Relaxed structures: In0.1875Al0.8125N/In0.125Ga0.875N on ZnO(10−10)

Each layer is strained to the substrate's lattice, and an alloy is one quasirandom cell.

Bulk In0.1875Al0.8125N, strained in its (10-10) plane (In0.1875Al0.8125N), relaxed in r2SCAN+rVV10:
{"group": "Cm", "cell": {"a": 10.909, "b": 6.456, "c": 10.428, "beta": 90.0}, "sites": [["Al", "2a", 0.1628, 0.5, 0.623], ["Al", "2a", 0.1648, 0, 0.1306], ["Al", "2a", 0.1656, 0.5, 0.1299], ["Al", "2a", 0.3332, 0.5, 0.3767], ["Al", "2a", 0.3351, 0, 0.3707], ["Al", "4b", 0.0822, 0.253, 0.8835], ["Al", "4b", 0.0841, 0.2523, 0.3699], ["Al", "4b", 0.4177, 0.2509, 0.134], ["Al", "4b", 0.4188, 0.2476, 0.616], ["In", "2a", 0.1609, 0, 0.6208], ["In", "2a", 0.3348, 0.5, 0.8718], ["In", "2a", 0.3361, 0, 0.8763], ["N", "2a", 0.1529, 0, 0.9434], ["N", "2a", 0.1544, 0.5, 0.9464], ["N", "2a", 0.1641, 0.5, 0.436], ["N", "2a", 0.1653, 0, 0.4153], ["N", "2a", 0.3333, 0.5, 0.1911], ["N", "2a", 0.3344, 0, 0.1868], ["N", "2a", 0.335, 0.5, 0.6634], ["N", "2a", 0.3469, 0, 0.6703], ["N", "4b", 0.0765, 0.2705, 0.6958], ["N", "4b", 0.0853, 0.2519, 0.1885], ["N", "4b", 0.4177, 0.2494, 0.4311], ["N", "4b", 0.428, 0.2522, 0.955]]}

A superlattice of the two layers (26 Al, 28 Ga, 10 In and 64 N atoms), relaxed in r2SCAN:
128
Lattice="10.428 0 0 0 6.456 0 0 0 22.1095" pbc="T T T"
N 0.461 1.572 0.776
N 0.461 4.883 0.776
Al 4.007 1.573 0.904
Al 9.029 1.594 0.906
Al 4.007 4.883 0.904
Al 9.029 4.862 0.906
N 5.922 1.612 0.954
N 5.922 4.844 0.954
N 3.423 3.228 1.6
In 1.348 0 1.825
N 8.432 0 1.836
In 1.273 3.228 1.754
Al 6.565 3.228 1.814
N 8.486 3.228 1.804
N 3.506 0 1.869
Al 6.504 0 1.854
Al 3.933 0 3.714
N 5.885 0 3.692
Al 9.073 0 3.661
In 3.934 3.228 3.659
N 6.086 3.228 3.661
Al 9.07 3.228 3.659
N 0.555 0 3.786
N 0.597 3.228 3.78
Al 6.566 1.602 4.549
N 8.462 1.605 4.53
Al 6.566 4.854 4.549
N 8.462 4.851 4.53
N 3.172 1.491 4.625
Al 1.216 1.594 4.572
Al 1.216 4.862 4.572
N 3.172 4.965 4.625
N 0.474 1.621 6.261
Al 3.998 1.597 6.342
N 0.474 4.835 6.261
Al 3.998 4.859 6.342
N 5.93 1.608 6.36
Al 9.032 1.619 6.356
N 5.93 4.848 6.36
Al 9.032 4.837 6.356
N 3.429 0 7.137
N 3.508 3.228 7.234
In 1.28 0 7.302
Al 6.558 0 7.26
N 8.482 0 7.27
In 1.338 3.228 7.274
Al 6.499 3.228 7.268
N 8.432 3.228 7.265
N 6.091 0 9.111
Al 9.065 0 9.123
Al 3.941 3.228 9.091
N 5.883 3.228 9.107
Al 9.069 3.228 9.085
In 3.947 0 9.179
N 0.537 3.228 9.233
N 0.582 0 9.334
Al 6.564 1.635 9.983
N 8.459 1.632 9.954
N 3.15 1.781 10.013
N 3.15 4.675 10.013
Al 6.564 4.821 9.983
N 8.459 4.824 9.954
Al 1.222 1.671 10.058
Al 1.222 4.786 10.058
N 5.912 1.628 11.776
Ga 9.089 1.648 11.824
N 0.597 1.742 11.802
Ga 3.935 1.678 11.809
N 0.597 4.714 11.802
Ga 3.935 4.778 11.809
N 5.912 4.829 11.776
Ga 9.089 4.808 11.824
N 3.39 0 12.579
In 1.27 0 12.735
Ga 6.546 0 12.718
N 8.517 0 12.745
Ga 1.291 3.228 12.796
N 3.276 3.228 12.822
Ga 6.502 3.228 12.767
N 8.449 3.228 12.791
In 3.937 0 14.619
N 6.055 0 14.611
Ga 9.088 0 14.644
N 0.646 3.228 14.642
N 5.863 3.228 14.633
Ga 9.119 3.228 14.634
N 0.617 0 14.733
Ga 3.893 3.228 14.679
Ga 1.257 1.619 15.581
Ga 6.55 1.629 15.562
N 8.489 1.627 15.568
N 3.209 1.696 15.637
Ga 1.257 4.837 15.581
N 3.209 4.76 15.637
Ga 6.55 4.827 15.562
N 8.489 4.829 15.568
N 0.585 1.512 17.374
Ga 3.943 1.609 17.433
N 5.904 1.609 17.422
Ga 9.084 1.592 17.434
Ga 3.943 4.848 17.433
N 5.904 4.847 17.422
N 0.585 4.944 17.374
Ga 9.084 4.864 17.434
Ga 1.295 0 18.324
In 1.274 3.228 18.349
N 3.387 3.228 18.295
N 3.277 0 18.371
Ga 6.505 0 18.375
N 8.449 0 18.384
Ga 6.547 3.228 18.362
N 8.516 3.228 18.377
N 0.649 0 20.158
Ga 3.885 0 20.248
N 5.858 0 20.238
Ga 9.117 0 20.232
N 6.044 3.228 20.25
In 3.919 3.228 20.323
Ga 9.09 3.228 20.28
N 0.629 3.228 20.35
Ga 1.253 1.571 21.15
Ga 1.253 4.885 21.15
Ga 6.551 1.591 21.177
N 8.487 1.591 21.195
Ga 6.551 4.865 21.177
N 8.487 4.865 21.195
N 3.222 1.484 21.298
N 3.222 4.972 21.298
